Relaxed structures: Fm-3m Pt(111) on Fd-3m YRh2(111)

4 cells of Pt(111) on 1 of YRh2(111), with [01-1] along [10-1]; the film is strained by −4.9% and −4.9% in the plane and +6.5% along its normal. The learned potential PET-MAD placed the film on the substrate, for up to three pairs of terminations. DFT then relaxed up to 6 Å on each side of the interface, with the rest of the substrate held and the rest of the film rigid, and the same atoms of each slab alone.

The strained slab of Fm-3m Pt(111) alone (24 Pt atoms), relaxed in r2SCAN+rVV10:
24
Lattice="5.2905 0 0 -2.6452 4.5817 0 0 0 25.6" pbc="T T F"
Pt 1.325 1.006 6.734
Pt 3.971 1.007 6.733
Pt 0.003 3.297 6.735
Pt 2.648 3.297 6.734
Pt 0.006 1.318 9.177
Pt 2.651 1.318 9.177
Pt -1.316 3.609 9.177
Pt 1.329 3.609 9.177
Pt 1.337 1.4 11.595
Pt 3.983 1.4 11.595
Pt 0.015 3.691 11.595
Pt 2.66 3.691 11.595
Pt 0.017 1.524 14.023
Pt 2.663 1.524 14.023
Pt -1.305 3.815 14.023
Pt 1.34 3.815 14.023
Pt -1.3 2.284 16.434
Pt 1.345 2.284 16.434
Pt -2.623 4.575 16.434
Pt 0.023 4.575 16.434
Pt 1.342 0.754 18.902
Pt 3.988 0.754 18.902
Pt 0.02 3.045 18.902
Pt 2.665 3.045 18.902

The interface (24 Pt, 12 Rh and 6 Y atoms), relaxed in r2SCAN+rVV10:
42
Lattice="5.2905 0 0 -2.6452 4.5817 0 0 0 40.32" pbc="T T F"
Y 0.018 3.054 6.978
Rh 1.309 0.745 8.365
Rh 3.999 0.751 8.374
Rh 2.653 3.078 8.368
Y 0.001 3.056 10.104
Rh 2.645 1.528 10.446
Y -0.001 0 11.054
Rh 2.645 0 12.674
Rh -1.323 2.291 12.674
Rh 1.323 2.291 12.674
Y -2.627 4.574 14.293
Rh -0.011 3.067 14.809
Y 2.684 1.505 15.452
Rh 0.071 1.494 16.938
Rh 1.389 3.775 16.964
Rh -1.236 3.779 17.105
Y 2.751 1.493 18.76
Rh 5.216 0.068 19.118
Pt 0.334 2.851 19.32
Pt 1.25 0.901 21.223
Pt 3.91 0.968 21.257
Pt 2.502 3.208 21.253
Pt -1.386 3.929 23.527
Pt 2.562 1.647 23.56
Pt -0.077 1.651 23.604
Pt 1.235 3.935 23.589
Pt 1.195 1.83 26.025
Pt 3.841 1.829 26.023
Pt -0.134 4.12 25.985
Pt 2.516 4.117 26.048
Pt -0.187 1.992 28.461
Pt 2.458 1.992 28.461
Pt -1.51 4.283 28.461
Pt 1.135 4.283 28.461
Pt -0.182 0.461 30.872
Pt 2.463 0.461 30.872
Pt -1.505 2.752 30.872
Pt 1.141 2.752 30.872
Pt 1.138 1.222 33.34
Pt 3.783 1.222 33.34
Pt -0.185 3.513 33.34
Pt 2.46 3.513 33.34

The interface (24 Pt, 12 Rh and 6 Y atoms), relaxed in r2SCAN+rVV10:
42
Lattice="5.2905 0 0 -2.6452 4.5817 0 0 0 40.32" pbc="T T F"
Rh 0.01 0.001 6.747
Y 0 3.045 7.199
Rh 1.336 0.755 8.805
Rh 3.96 0.768 8.799
Rh 2.638 3.037 8.793
Y 0 3.05 10.439
Rh 2.647 1.525 10.977
Y 2.645 4.577 11.463
Rh 2.645 0 13.134
Rh -1.323 2.291 13.134
Rh 1.323 2.291 13.134
Y -0.002 0.011 14.778
Rh -0.01 3.082 15.261
Y 2.651 1.533 15.906
Rh 0.023 1.55 17.389
Rh -1.302 3.809 17.406
Rh 1.337 3.794 17.414
Y 2.753 1.458 19.268
Pt 0.03 0.066 19.529
Pt -0.258 2.26 21.292
Pt 1.566 0.276 21.614
Pt 2.36 2.908 21.56
Pt 0.626 3.866 23.689
Pt -0.695 1.561 23.831
Pt 1.954 1.575 23.915
Pt -2.014 3.851 23.961
Pt 3.925 0.455 26.238
Pt 1.281 0.451 26.332
Pt -0.041 2.748 26.306
Pt 2.595 2.744 26.341
Pt -0.818 1.663 28.744
Pt 1.828 1.663 28.744
Pt -2.14 3.954 28.744
Pt 0.505 3.954 28.744
Pt 0.504 0.893 31.155
Pt 3.15 0.893 31.155
Pt -0.818 3.184 31.155
Pt 1.827 3.184 31.155
Pt 1.823 0.131 33.623
Pt 4.468 0.131 33.623
Pt 0.5 2.421 33.623
Pt 3.146 2.421 33.623

The slab of Fd-3m YRh2(111) alone (12 Rh and 6 Y atoms), relaxed in r2SCAN+rVV10:
18
Lattice="5.2905 0 0 -2.6452 4.5817 0 0 0 25.6" pbc="T T F"
Rh 0.01 0.001 6.759
Y 0 3.045 7.211
Rh 1.336 0.755 8.817
Rh 3.96 0.768 8.811
Rh 2.638 3.037 8.806
Y 0 3.05 10.451
Rh 2.647 1.525 10.989
Y 2.645 4.577 11.476
Rh 2.645 0 13.147
Rh -1.323 2.291 13.147
Rh 1.323 2.291 13.147
Y 5.288 0.002 14.732
Rh -0.002 3.056 15.322
Y 2.651 1.526 15.738
Rh 0.002 1.512 17.421
Rh -1.335 3.826 17.426
Rh 1.337 3.83 17.419
Y 2.638 1.537 18.841
